Relaxed point defects in Sc9K2NaIn6Se18 (Cmcm)

Each is one defect in a periodic cell, named by the atoms that it adds and removes. Nearby atoms may have rearranged, and its site needn't be the most stable one. Unless it was free, the lattice is the bulk crystal's, which may come from another functional.

Sc in place of one Se atom (In12K4Na2Sc19Se35, charge -2, atomic moments summing to 0.8 μB), relaxed in r2SCAN+rVV10:
72
Lattice="-11.7165 0 0 -5.8582 10.1497 0 0 0 -15.0931" pbc="T T T"
Sc -11.691 6.768 -15.056
Se -7.761 8.894 -13.774
Se -4.129 2.248 -13.651
Se -5.888 5.634 -13.689
Se -9.739 5.634 -13.624
Se -13.698 5.747 -13.563
Se -15.509 8.961 -13.612
Se -7.894 2.162 -13.497
Se -11.721 9.02 -13.529
Sc -1.694 1.333 -13.438
In -10.701 1.528 -12.774
In -3.511 4.082 -11.401
Na -5.938 1.15 -11.275
In -7.552 4.537 -11.312
K -11.576 4.603 -11.285
K -5.81 7.982 -11.312
In -9.432 8.601 -11.325
In -13.661 7.95 -11.174
In -1.757 1.482 -10.718
Se -7.733 2.253 -9.058
Se -13.639 5.665 -8.995
Se -9.666 5.694 -8.996
Se -15.561 9.035 -8.973
Se -11.646 9.048 -9.024
Se -11.653 2.24 -8.896
Se -3.923 2.181 -8.934
Se -5.801 5.661 -8.936
Se -7.751 8.999 -8.846
Sc -9.662 3.419 -7.553
Sc -7.757 0.019 -7.529
Sc -13.647 3.404 -7.502
Sc -5.85 3.39 -7.492
Sc -15.557 6.792 -7.477
Sc -11.644 6.761 -7.531
Sc -7.751 6.741 -7.446
Sc -17.485 10.127 -7.429
Sc -9.724 10.118 -7.402
Se -1.908 1.143 -5.986
Se -9.68 1.153 -5.99
Se -11.666 4.52 -6.021
Se -7.804 4.466 -5.99
Se -3.851 4.485 -5.972
Se -13.566 7.919 -5.964
Se -5.82 1.116 -5.909
Se -9.743 7.876 -5.876
Se -5.802 7.908 -5.916
In -7.813 2.214 -3.757
In -3.867 2.183 -3.771
K -5.917 5.549 -3.827
In -9.834 5.613 -3.752
In -13.651 5.671 -3.813
In -15.536 9.007 -3.763
Na -11.742 9.01 -3.75
K -11.737 2.256 -3.709
In -7.867 9.108 -3.75
Se -5.831 7.786 -1.692
Se -9.828 7.877 -1.651
Se -9.678 1.118 -1.563
Se -5.873 1.079 -1.629
Se -7.888 4.437 -1.576
Se -4.01 4.517 -1.62
Se -13.625 7.869 -1.573
Se -11.732 4.526 -1.469
Se -1.868 1.207 -1.19
Sc -17.406 9.914 -0.204
Sc -5.952 3.386 -0.079
Sc -2.121 3.668 -0.078
Sc -7.834 6.71 -0.113
Sc -3.931 6.771 -0.058
Sc -9.869 10.049 -0.058
Sc -9.764 3.403 -0.014
Sc -13.63 10.109 -0.039

Sc in place of one K atom (In12K3Na2Sc19Se36, charge +2), loosely relaxed in r2SCAN+rVV10:
72
Lattice="-11.7165 0 0 -5.8582 10.1497 0 0 0 -15.0931" pbc="T T T"
Sc -15.623 6.779 -15.083
Sc -7.802 6.776 -15.07
Sc -9.749 3.378 -14.968
Sc -1.962 3.377 -14.975
Sc -11.713 6.772 -15.004
Sc -5.855 10.124 -15.038
Se -3.956 2.213 -13.551
Se -5.855 5.615 -13.616
Se -15.586 9.013 -13.595
Se -7.837 9.014 -13.592
Se -11.712 9.064 -13.562
Se -7.756 2.215 -13.544
Se -11.717 2.367 -13.271
Se -13.583 5.59 -13.301
Se -9.87 5.578 -13.286
In -9.61 1.033 -11.342
In -2.081 1.033 -11.338
Na -5.852 1.105 -11.318
In -7.648 4.431 -11.33
In -4.034 4.416 -11.335
Sc -11.715 4.518 -11.257
K -5.845 7.876 -11.323
In -13.631 8.048 -11.339
In -9.758 8.046 -11.338
Se -11.706 2.382 -9.392
Se -9.856 5.595 -9.35
Se -13.573 5.607 -9.346
Se -7.763 2.222 -9.105
Se -3.95 2.218 -9.1
Se -15.586 9.02 -9.053
Se -7.84 9.02 -9.052
Se -11.706 9.062 -9.086
Se -5.848 5.615 -9.036
Sc -9.754 3.374 -7.672
Sc -1.959 3.374 -7.675
Sc -11.714 6.782 -7.627
Sc -7.798 6.776 -7.579
Sc -3.919 6.784 -7.558
Sc -5.854 10.104 -7.599
Sc -5.857 3.362 -7.537
Sc -13.653 10.143 -7.538
Sc -9.775 10.148 -7.529
Se -11.712 4.511 -6.201
Se -9.786 1.147 -6.131
Se -1.912 1.153 -6.138
Se -7.875 4.513 -6.122
Se -3.832 4.511 -6.114
Se -5.859 7.911 -6.06
Se -13.65 7.85 -6.048
Se -9.768 7.84 -6.047
Se -5.858 1.112 -5.93
In -3.854 2.247 -3.794
K -11.717 2.321 -3.777
In -7.882 2.264 -3.775
In -13.597 5.612 -3.761
In -9.843 5.599 -3.776
K -5.863 5.602 -3.776
In -15.625 9.045 -3.773
Na -11.723 9.022 -3.776
In -7.833 9.063 -3.753
Se -5.851 1.108 -1.622
Se -13.641 7.849 -1.504
Se -9.777 7.845 -1.505
Se -5.855 7.911 -1.481
Se -9.79 1.151 -1.426
Se -1.909 1.152 -1.419
Se -11.706 4.511 -1.351
Se -7.872 4.517 -1.433
Se -3.835 4.517 -1.446
Sc -5.855 3.362 -0.025
Sc -13.661 10.142 -0.026
Sc -9.769 10.148 -0.027

Sc in place of one K atom (In12K3Na2Sc19Se36, charge +1, atomic moments summing to 0.7 μB), loosely relaxed in r2SCAN+rVV10:
72
Lattice="-11.7165 0 0 -5.8582 10.1497 0 0 0 -15.0931" pbc="T T T"
Sc -15.589 6.756 -15.073
Sc -7.828 6.755 -15.062
Sc -9.747 3.385 -14.998
Sc -1.97 3.39 -15.009
Sc -11.722 6.772 -15.038
Sc -5.853 10.135 -15.037
Se -7.756 2.221 -13.567
Se -3.959 2.223 -13.563
Se -5.85 5.609 -13.615
Se -15.586 9.012 -13.6
Se -7.839 9.013 -13.59
Se -11.718 9.064 -13.572
Se -13.594 5.611 -13.406
Se -9.843 5.619 -13.401
Se -11.728 2.342 -13.345
In -9.637 1.144 -11.33
Na -5.864 1.112 -11.319
In -2.075 1.072 -11.328
Sc -11.591 4.35 -11.3
In -7.83 4.421 -11.323
In -3.947 4.451 -11.321
K -5.841 7.863 -11.322
In -13.634 7.997 -11.329
In -9.774 8.003 -11.329
Se -11.714 2.338 -9.301
Se -13.582 5.616 -9.246
Se -9.839 5.624 -9.244
Se -7.756 2.226 -9.081
Se -3.956 2.224 -9.087
Se -7.837 9.019 -9.054
Se -11.71 9.067 -9.072
Se -5.842 5.612 -9.03
Se -15.582 9.012 -9.047
Sc -9.747 3.38 -7.643
Sc -1.967 3.388 -7.645
Sc -15.589 6.758 -7.568
Sc -11.72 6.772 -7.604
Sc -7.828 6.753 -7.589
Sc -5.849 10.127 -7.605
Sc -3.909 0 -7.52
Sc -5.853 3.373 -7.523
Sc -13.66 10.143 -7.522
Se -11.711 4.504 -6.162
Se -9.782 1.15 -6.109
Se -1.917 1.151 -6.122
Se -7.863 4.506 -6.093
Se -3.844 4.498 -6.075
Se -5.858 7.907 -6.091
Se -13.639 7.874 -6.012
Se -9.771 7.861 -6.024
Se -5.857 1.111 -5.93
In -3.861 2.234 -3.796
K -11.721 2.303 -3.777
In -7.873 2.258 -3.773
In -13.607 5.622 -3.766
In -9.836 5.609 -3.784
K -5.869 5.617 -3.778
In -15.637 9.045 -3.779
Na -11.708 9.028 -3.777
In -7.826 9.064 -3.763
Se -5.853 1.112 -1.624
Se -7.866 4.507 -1.46
Se -3.848 4.505 -1.482
Se -13.64 7.875 -1.54
Se -9.776 7.868 -1.53
Se -5.857 7.913 -1.461
Se -9.785 1.152 -1.442
Se -1.919 1.15 -1.431
Se -11.706 4.509 -1.394
Sc -3.912 0.002 -0.03
Sc -5.853 3.373 -0.034
Sc -13.664 10.144 -0.036

Sc in place of one Na atom (In12K4NaSc19Se36, charge +2), loosely relaxed in r2SCAN+rVV10:
72
Lattice="-11.7165 0 0 -5.8582 10.1497 0 0 0 -15.0931" pbc="T T T"
Sc -11.716 6.758 -15.06
Sc -7.813 0.002 -15.044
Sc -3.909 0.003 -15.03
Sc -13.645 3.399 -15.034
Sc -9.781 3.398 -15.041
Sc -5.861 3.365 -15.044
Se -11.717 2.228 -13.555
Se -5.858 5.644 -13.641
Se -13.695 5.668 -13.588
Se -9.738 5.667 -13.586
Se -15.621 9.005 -13.626
Se -7.814 9.008 -13.612
Se -7.721 2.191 -13.31
Se -4.033 2.178 -13.294
Se -11.724 9.144 -13.302
In -9.848 1.016 -11.321
In -1.843 1.041 -11.317
Sc -5.869 1.127 -11.335
K -11.71 4.532 -11.322
In -3.927 4.649 -11.324
In -7.751 4.651 -11.324
In -13.796 7.844 -11.322
In -9.626 7.842 -11.33
K -5.853 7.883 -11.322
Se -11.714 9.16 -9.364
Se -7.718 2.215 -9.332
Se -4.015 2.202 -9.341
Se -11.71 2.226 -9.096
Se -13.7 5.677 -9.056
Se -9.736 5.674 -9.059
Se -5.852 5.647 -9.005
Se -15.618 9.008 -9.023
Se -7.82 9.014 -9.033
Sc -7.805 0.004 -7.614
Sc -3.92 0.005 -7.618
Sc -13.656 3.39 -7.625
Sc -9.783 3.395 -7.608
Sc -5.862 3.369 -7.599
Sc -11.717 6.745 -7.582
Sc -15.623 6.779 -7.492
Sc -7.816 6.776 -7.505
Sc -5.862 10.148 -7.537
Se -5.859 1.102 -6.09
Se -9.707 1.155 -6.112
Se -2.011 1.158 -6.125
Se -7.837 4.446 -6.098
Se -3.876 4.434 -6.095
Se -11.722 4.523 -6.103
Se -13.602 7.932 -6.045
Se -9.822 7.928 -6.044
Se -5.866 7.93 -5.963
K -11.73 2.246 -3.78
In -7.799 2.219 -3.772
In -3.932 2.197 -3.779
K -5.861 5.556 -3.776
In -13.656 5.661 -3.781
In -9.808 5.651 -3.788
In -15.585 9.052 -3.782
Na -11.72 9.062 -3.776
In -7.884 9.075 -3.778
Se -5.858 7.925 -1.586
Se -5.851 1.101 -1.462
Se -7.832 4.444 -1.454
Se -3.881 4.437 -1.457
Se -11.716 4.526 -1.451
Se -13.598 7.931 -1.511
Se -9.823 7.93 -1.514
Se -9.714 1.161 -1.447
Se -2.006 1.162 -1.431
Sc -15.619 6.777 -0.058
Sc -7.822 6.774 -0.052
Sc -5.861 10.147 -0.017

Sc in place of one Na atom (In12K4NaSc19Se36, charge +1, atomic moments summing to 0.7 μB), relaxed in r2SCAN+rVV10:
72
Lattice="-11.7165 0 0 -5.8582 10.1497 0 0 0 -15.0931" pbc="T T T"
Sc -7.821 0.008 -15.079
Sc -5.876 3.371 -15.081
Sc -9.768 10.148 -15.067
Sc -13.667 3.382 -15.023
Sc -9.745 3.377 -15.03
Sc -11.713 6.774 -15.049
Se -11.708 2.222 -13.559
Se -5.864 5.645 -13.648
Se -13.698 5.668 -13.58
Se -9.73 5.663 -13.593
Se -15.626 9.007 -13.635
Se -7.816 9.006 -13.644
Se -7.716 2.194 -13.414
Se -4.008 2.212 -13.399
Se -11.741 9.117 -13.407
Sc -5.655 1.024 -11.33
In -2.017 0.996 -11.319
In -9.795 1.054 -11.32
K -11.696 4.53 -11.323
In -7.757 4.583 -11.326
In -3.946 4.622 -11.323
In -13.768 7.88 -11.32
K -5.878 7.892 -11.323
In -9.699 8.036 -11.33
Se -7.714 2.209 -9.233
Se -4.009 2.221 -9.249
Se -11.729 9.123 -9.245
Se -11.704 2.224 -9.087
Se -13.699 5.678 -9.066
Se -9.727 5.666 -9.056
Se -5.858 5.651 -8.995
Se -15.626 9.009 -9.016
Se -7.818 9.013 -9.005
Sc -7.819 0.012 -7.58
Sc -3.913 0 -7.577
Sc -9.743 3.379 -7.614
Sc -5.875 3.376 -7.562
Sc -1.955 3.38 -7.631
Sc -11.71 6.772 -7.598
Sc -11.716 0.004 -7.526
Sc -15.617 6.779 -7.486
Sc -7.823 6.768 -7.494
Se -9.729 1.147 -6.073
Se -1.998 1.158 -6.1
Se -3.874 4.45 -6.077
Se -11.721 4.523 -6.128
Se -7.835 4.466 -6.058
Se -5.86 1.1 -6.048
Se -13.607 7.922 -6.024
Se -9.818 7.92 -6.015
Se -5.865 7.925 -5.965
In -7.814 2.227 -3.774
In -3.923 2.212 -3.784
K -11.739 2.266 -3.78
In -9.82 5.644 -3.787
K -5.849 5.567 -3.777
In -13.653 5.659 -3.775
In -15.594 9.042 -3.782
Na -11.724 9.05 -3.773
In -7.872 9.07 -3.776
Se -5.859 7.923 -1.589
Se -5.852 1.102 -1.509
Se -9.731 1.151 -1.485
Se -1.999 1.156 -1.455
Se -7.835 4.462 -1.495
Se -3.878 4.453 -1.476
Se -13.609 7.917 -1.529
Se -9.818 7.921 -1.538
Se -11.716 4.525 -1.429
Sc -15.62 6.775 -0.062
Sc -7.825 6.764 -0.064
Sc -11.715 0.003 -0.03

Sc in place of one In atom (In11K4Na2Sc19Se36, charge +2), relaxed in r2SCAN+rVV10:
72
Lattice="-11.7165 0 0 -5.8582 10.1497 0 0 0 -15.0931" pbc="T T T"
Sc -9.742 3.374 -15.079
Sc -3.899 0.008 -15.041
Sc -0.016 0.004 -15.043
Sc -1.97 3.363 -14.999
Sc -15.604 6.773 -15.044
Sc -11.715 6.78 -15
Sc -13.661 10.147 -15
Se -11.715 2.227 -13.559
Se -9.714 5.641 -13.61
Se -5.884 5.613 -13.644
Se -7.837 9.008 -13.598
Se -3.946 2.232 -13.517
Se -7.771 2.267 -13.534
Se -13.695 5.773 -13.312
Se -15.49 8.962 -13.313
Se -11.816 8.969 -13.25
In -1.949 1.103 -11.32
In -9.75 1.23 -11.343
Na -5.842 1.212 -11.322
K -11.572 4.439 -11.326
In -4.054 4.448 -11.338
In -7.754 4.513 -11.32
In -9.632 7.822 -11.334
K -5.989 7.812 -11.329
Sc -13.661 7.918 -11.293
Se -13.687 5.799 -9.35
Se -11.805 8.97 -9.39
Se -15.483 8.98 -9.342
Se -11.711 2.229 -9.096
Se -3.938 2.239 -9.139
Se -7.777 2.274 -9.114
Se -7.837 9.014 -9.057
Se -9.713 5.648 -9.039
Se -5.873 5.62 -9.013
Sc -7.797 0.003 -7.647
Sc -3.906 0.007 -7.613
Sc -0.022 0.009 -7.606
Sc -1.964 3.349 -7.649
Sc -9.746 3.377 -7.572
Sc -15.605 6.778 -7.608
Sc -11.714 6.781 -7.64
Sc -5.861 3.375 -7.538
Sc -7.816 6.764 -7.501
Se -11.77 4.54 -6.155
Se -9.737 1.067 -6.134
Se -5.853 1.059 -6.066
Se -1.977 1.128 -6.114
Se -3.828 4.516 -6.121
Se -13.636 7.912 -6.116
Se -5.801 7.949 -6.089
Se -7.832 4.478 -5.996
Se -9.819 7.929 -6.048
In -7.81 2.191 -3.771
In -3.92 2.237 -3.791
K -11.693 2.271 -3.778
In -13.624 5.69 -3.769
In -9.856 5.67 -3.783
K -5.788 5.665 -3.783
In -15.563 9.019 -3.782
Na -11.745 9.022 -3.777
In -7.843 9.045 -3.76
Se -7.832 4.482 -1.566
Se -5.856 1.053 -1.493
Se -9.828 7.93 -1.511
Se -5.801 7.943 -1.47
Se -9.741 1.07 -1.425
Se -1.972 1.13 -1.444
Se -11.765 4.538 -1.4
Se -3.832 4.517 -1.447
Se -13.632 7.911 -1.439
Sc -7.824 6.763 -0.06
Sc -5.861 3.37 -0.027

Sc in place of one In atom (In11K4Na2Sc19Se36, charge +1, atomic moments summing to 0.7 μB), loosely relaxed in r2SCAN+rVV10:
72
Lattice="-11.7165 0 0 -5.8582 10.1497 0 0 0 -15.0931" pbc="T T T"
Sc -9.747 3.374 -15.077
Sc -15.602 6.773 -15.059
Sc -3.888 0.016 -15.047
Sc -1.969 3.384 -14.999
Sc -11.722 6.775 -15.015
Sc -13.67 10.146 -15.014
Sc -5.859 10.14 -15.042
Se -11.71 2.232 -13.559
Se -9.717 5.643 -13.615
Se -5.883 5.616 -13.65
Se -7.834 9.003 -13.598
Se -3.949 2.236 -13.512
Se -7.779 2.267 -13.536
Se -13.703 5.726 -13.404
Se -15.546 8.97 -13.414
Se -11.77 9.003 -13.322
In -9.721 1.12 -11.333
In -1.935 1.101 -11.322
Na -5.852 1.197 -11.32
K -11.617 4.479 -11.323
In -7.756 4.511 -11.323
In -4.03 4.471 -11.332
In -9.676 7.809 -11.334
K -5.963 7.819 -11.328
Sc -13.555 7.98 -11.307
Se -11.768 8.998 -9.326
Se -13.7 5.742 -9.245
Se -15.537 8.977 -9.239
Se -11.705 2.232 -9.094
Se -3.94 2.245 -9.141
Se -7.784 2.277 -9.112
Se -7.835 9.011 -9.057
Se -9.712 5.65 -9.034
Se -5.874 5.621 -9.006
Sc -1.965 3.384 -7.652
Sc -7.802 0.001 -7.636
Sc -3.893 0.016 -7.606
Sc -9.753 3.376 -7.572
Sc -15.601 6.779 -7.593
Sc -11.719 6.772 -7.63
Sc -5.858 10.142 -7.611
Sc -5.86 3.374 -7.534
Sc -7.813 6.768 -7.496
Se -9.738 1.08 -6.119
Se -5.853 1.063 -6.063
Se -1.97 1.13 -6.123
Se -11.759 4.538 -6.13
Se -3.848 4.499 -6.091
Se -13.633 7.915 -6.091
Se -5.824 7.943 -6.055
Se -7.834 4.477 -6.001
Se -9.818 7.931 -6.044
In -7.806 2.195 -3.77
In -3.905 2.219 -3.792
K -11.713 2.263 -3.778
In -13.64 5.682 -3.767
In -9.85 5.674 -3.787
K -5.805 5.654 -3.78
In -15.578 9.016 -3.791
Na -11.733 9.036 -3.777
In -7.847 9.065 -3.768
Se -7.832 4.479 -1.56
Se -5.856 1.059 -1.495
Se -3.849 4.503 -1.47
Se -13.633 7.915 -1.464
Se -9.827 7.932 -1.514
Se -5.818 7.938 -1.499
Se -9.744 1.082 -1.441
Se -1.966 1.133 -1.44
Se -11.754 4.536 -1.421
Sc -7.822 6.767 -0.065
Sc -5.86 3.369 -0.026

In in place of one Se atom (In13K4Na2Sc18Se35, charge +1, atomic moments summing to 1 μB), loosely relaxed in r2SCAN+rVV10:
72
Lattice="-11.7165 0 0 -5.8582 10.1497 0 0 0 -15.0931" pbc="T T T"
Sc -1.966 3.354 -15.06
Sc -5.861 10.12 -15.071
Sc -9.739 3.373 -15.042
Se -11.71 2.214 -13.553
Se -3.929 2.204 -13.574
Se -13.678 5.626 -13.635
Se -5.852 5.61 -13.617
Se -9.753 5.668 -13.603
Se -15.558 9.006 -13.613
Se -7.852 9.006 -13.614
Se -7.745 2.159 -13.53
In -11.509 8.888 -13.07
In -2.004 1.128 -11.427
In -7.773 4.526 -11.365
In -9.717 1.101 -11.32
K -11.718 4.545 -11.338
In -3.894 4.577 -11.331
In -13.746 7.865 -11.309
K -5.854 7.908 -11.337
Na -5.865 1.307 -11.101
In -9.818 7.987 -10.866
Se -11.713 2.237 -9.097
Se -3.934 2.244 -9.081
Se -7.807 2.257 -9.083
Se -9.762 5.714 -9.061
Se -7.891 9.013 -9.064
Se -5.863 5.632 -9.026
Se -13.679 5.691 -9.037
Se -15.583 9.024 -9.041
Se -11.734 9.049 -9.015
Sc -11.706 0.015 -7.576
Sc -9.769 3.375 -7.581
Sc -1.961 3.377 -7.594
Sc -7.817 0.016 -7.514
Sc -3.94 0.028 -7.487
Sc -5.859 3.38 -7.537
Sc -15.619 6.775 -7.513
Sc -11.739 6.792 -7.482
Sc -7.813 6.762 -7.493
Se -9.759 1.126 -6.063
Se -1.96 1.125 -6.077
Se -11.719 4.52 -6.073
Se -5.879 1.13 -5.954
Se -7.844 4.489 -6.048
Se -3.879 4.489 -6.034
Se -13.668 7.919 -5.952
Se -9.777 7.903 -5.954
Se -5.863 7.935 -6.034
K -11.713 2.248 -3.82
In -3.901 2.232 -3.804
In -7.839 2.259 -3.775
In -13.662 5.632 -3.814
In -9.793 5.618 -3.787
K -5.875 5.627 -3.771
In -15.65 9.013 -3.795
Na -11.72 9.039 -3.77
In -7.826 9.043 -3.784
Se -13.615 7.911 -1.551
Se -9.782 7.888 -1.601
Se -9.757 1.125 -1.514
Se -5.861 1.064 -1.549
Se -1.911 1.123 -1.526
Se -11.689 4.441 -1.513
Se -7.821 4.464 -1.486
Se -3.879 4.469 -1.52
Se -5.849 7.904 -1.519
Sc -7.898 0.03 -0.105
Sc -3.823 0.024 -0.119
Sc -11.716 6.651 -0.125
Sc -5.84 3.348 -0.01
Sc -15.603 6.748 -0.043
Sc -7.822 6.752 -0.04

In in place of one Se atom (In13K4Na2Sc18Se35, charge +3), loosely relaxed in r2SCAN+rVV10:
72
Lattice="-11.7165 0 0 -5.8582 10.1497 0 0 0 -15.0931" pbc="T T T"
Sc -1.96 3.356 -15.052
Sc -11.702 6.768 -15.09
Sc -9.777 3.4 -15.005
Se -3.915 2.106 -13.583
Se -13.688 5.66 -13.584
Se -9.695 5.729 -13.582
Se -5.891 5.658 -13.642
Se -15.636 9.027 -13.619
Se -11.595 9.073 -13.596
Se -11.738 2.169 -13.544
Se -7.777 2.234 -13.537
In -8.57 9.296 -13.03
In -9.687 1.067 -11.377
Na -5.873 1.118 -11.37
K -11.679 4.518 -11.362
In -7.709 4.5 -11.387
In -3.933 4.497 -11.358
In -13.662 7.918 -11.336
K -5.815 7.87 -11.298
In -1.896 1.081 -10.884
In -9.696 7.886 -10.748
Se -3.865 2.194 -9.157
Se -11.738 2.19 -9.142
Se -7.767 2.239 -9.135
Se -13.672 5.669 -9.088
Se -9.721 5.715 -9.099
Se -11.64 9.025 -9.147
Se -5.836 5.626 -9.022
Se -15.577 9.024 -9.036
Se -7.79 9.012 -8.97
Sc -13.666 3.401 -7.586
Sc -9.721 3.368 -7.634
Sc -5.838 3.373 -7.582
Sc -13.645 10.146 -7.575
Sc -3.891 0.002 -7.471
Sc -7.756 6.75 -7.466
Sc -15.581 6.768 -7.525
Sc -11.733 6.773 -7.532
Sc -17.518 10.127 -7.504
Se -1.936 1.141 -6.063
Se -9.706 1.155 -6.097
Se -11.674 4.501 -6.132
Se -7.824 4.461 -6.083
Se -3.864 4.473 -6.066
Se -5.85 1.118 -6.008
Se -13.624 7.915 -5.999
Se -9.763 7.885 -5.985
Se -5.817 7.91 -5.998
In -7.853 2.277 -3.938
In -3.858 2.274 -3.91
K -11.71 2.289 -3.785
In -9.855 5.633 -3.833
K -5.843 5.618 -3.768
In -15.591 9.03 -3.773
Na -11.736 9.001 -3.847
In -7.795 9.054 -3.796
In -13.625 5.631 -3.707
Se -5.996 1.183 -1.695
Se -13.626 7.913 -1.556
Se -9.762 7.891 -1.594
Se -1.941 1.099 -1.488
Se -9.71 1.162 -1.516
Se -7.848 4.449 -1.534
Se -3.877 4.477 -1.494
Se -5.895 7.944 -1.473
Se -11.71 4.509 -1.441
Sc -4.117 0.104 -0.379
Sc -7.833 6.634 -0.161
Sc -11.59 0.086 -0.113
Sc -7.824 0.001 -0.006
Sc -5.864 3.375 -0.018
Sc -15.595 6.762 -0.047

In in place of one Se atom (In13K4Na2Sc18Se35, charge -1, atomic moments summing to 1.1 μB), loosely relaxed in r2SCAN+rVV10:
72
Lattice="-11.7165 0 0 -5.8582 10.1497 0 0 0 -15.0931" pbc="T T T"
Sc -5.851 3.326 -15.089
Sc -1.97 3.32 -15.087
Sc -9.745 3.353 -15.065
Se -13.675 5.591 -13.696
Se -15.648 9.005 -13.669
Se -11.722 2.214 -13.562
Se -3.947 2.191 -13.564
Se -9.754 5.633 -13.624
Se -5.86 5.618 -13.629
Se -7.831 9.01 -13.65
Se -7.787 2.223 -13.529
In -11.765 8.965 -13.092
In -13.941 7.765 -11.52
In -2.026 1.157 -11.394
In -9.654 1.07 -11.295
K -11.735 4.567 -11.32
In -7.784 4.653 -11.344
In -3.814 4.887 -11.292
In -9.708 7.906 -11.272
K -5.879 7.944 -11.314
Na -5.823 1.353 -11.124
Se -11.702 2.234 -9.084
Se -3.909 2.247 -9.058
Se -7.786 2.255 -9.085
Se -5.84 5.641 -9.001
Se -13.648 5.659 -8.953
Se -9.754 5.673 -9.014
Se -15.577 9.016 -8.996
Se -11.702 9.021 -9.032
Se -7.852 9.028 -9.016
Sc -11.701 0.002 -7.555
Sc -13.652 3.365 -7.552
Sc -9.754 3.372 -7.564
Sc -3.928 0 -7.517
Sc -5.836 3.368 -7.534
Sc -15.592 6.773 -7.48
Sc -11.7 6.797 -7.491
Sc -7.814 6.777 -7.499
Sc -13.632 10.142 -7.536
Se -7.819 4.487 -6.052
Se -9.725 1.121 -6.049
Se -5.862 1.119 -5.955
Se -1.959 1.114 -6.047
Se -11.695 4.513 -6.034
Se -3.874 4.475 -6.011
Se -5.853 7.924 -6
Se -13.64 7.917 -5.931
Se -9.765 7.898 -5.931
K -11.71 2.223 -3.792
In -3.914 2.216 -3.783
In -7.837 2.256 -3.756
In -13.653 5.625 -3.769
In -9.78 5.595 -3.765
K -5.873 5.606 -3.775
In -15.626 9.027 -3.777
Na -11.717 9.034 -3.762
In -7.84 9.039 -3.78
Se -5.871 1.086 -1.585
Se -13.635 7.904 -1.564
Se -9.784 7.882 -1.607
Se -5.865 7.895 -1.555
Se -9.735 1.123 -1.506
Se -1.974 1.104 -1.522
Se -11.7 4.467 -1.52
Se -7.816 4.464 -1.491
Se -3.897 4.458 -1.524
Sc -11.716 6.705 -0.068
Sc -3.907 6.749 -0.063
Sc -7.83 6.753 -0.048
Sc -13.68 10.137 -0.01
Sc -9.779 10.122 -0.043
Sc -5.873 10.135 -0.02

In in place of one Se atom (In13K4Na2Sc18Se35, charge -3), loosely relaxed in r2SCAN+rVV10:
72
Lattice="-11.7165 0 0 -5.8582 10.1497 0 0 0 -15.0931" pbc="T T T"
Sc -11.728 6.774 -15.084
Sc -13.584 10.089 -15.023
Sc -9.821 10.11 -15.026
Se -13.703 5.56 -13.713
Se -9.761 5.569 -13.728
Se -5.864 5.635 -13.666
Se -15.653 8.99 -13.72
Se -7.769 9.001 -13.701
Se -11.71 2.203 -13.617
Se -7.805 2.279 -13.626
Se -3.913 2.286 -13.601
In -11.692 9.024 -13.047
In -13.84 7.838 -11.629
In -9.545 7.804 -11.617
In -9.441 1.039 -11.386
In -2.137 1.105 -11.393
K -11.714 4.559 -11.338
In -7.911 5.022 -11.324
In -3.802 4.961 -11.338
K -5.831 8 -11.308
Na -5.847 1.389 -11.173
Se -11.71 2.216 -9.076
Se -3.919 2.245 -9.059
Se -7.792 2.244 -9.047
Se -13.666 5.646 -8.95
Se -9.783 5.636 -8.953
Se -5.853 5.644 -8.99
Se -15.588 9.019 -8.961
Se -11.719 9.008 -9.01
Se -7.851 9.022 -8.993
Sc -13.647 3.358 -7.555
Sc -9.773 3.35 -7.543
Sc -5.851 3.358 -7.532
Sc -15.602 6.776 -7.478
Sc -11.719 6.792 -7.496
Sc -7.832 6.768 -7.496
Sc -13.627 10.132 -7.526
Sc -9.796 10.135 -7.529
Sc -5.861 10.145 -7.545
Se -9.737 1.111 -6.015
Se -1.974 1.112 -6.031
Se -11.717 4.502 -6.011
Se -7.828 4.475 -6.034
Se -3.881 4.466 -6.022
Se -5.871 7.917 -5.993
Se -5.857 1.108 -5.941
Se -13.644 7.907 -5.912
Se -9.785 7.898 -5.925
K -11.723 2.222 -3.779
In -7.816 2.242 -3.756
In -3.916 2.212 -3.763
K -5.863 5.605 -3.809
In -15.623 9.009 -3.769
In -7.863 9.035 -3.758
In -13.657 5.626 -3.737
In -9.794 5.618 -3.734
Na -11.722 9.035 -3.728
Se -5.845 1.085 -1.581
Se -11.713 4.495 -1.553
Se -7.807 4.473 -1.559
Se -3.9 4.467 -1.572
Se -13.642 7.898 -1.589
Se -9.795 7.894 -1.59
Se -5.864 7.886 -1.602
Se -9.699 1.085 -1.549
Se -1.994 1.083 -1.537
Sc -9.752 3.321 -0.055
Sc -1.948 3.32 -0.059
Sc -7.824 6.74 -0.093
Sc -3.902 6.743 -0.095
Sc -17.569 10.145 -0.079
Sc -5.851 3.33 -0.019
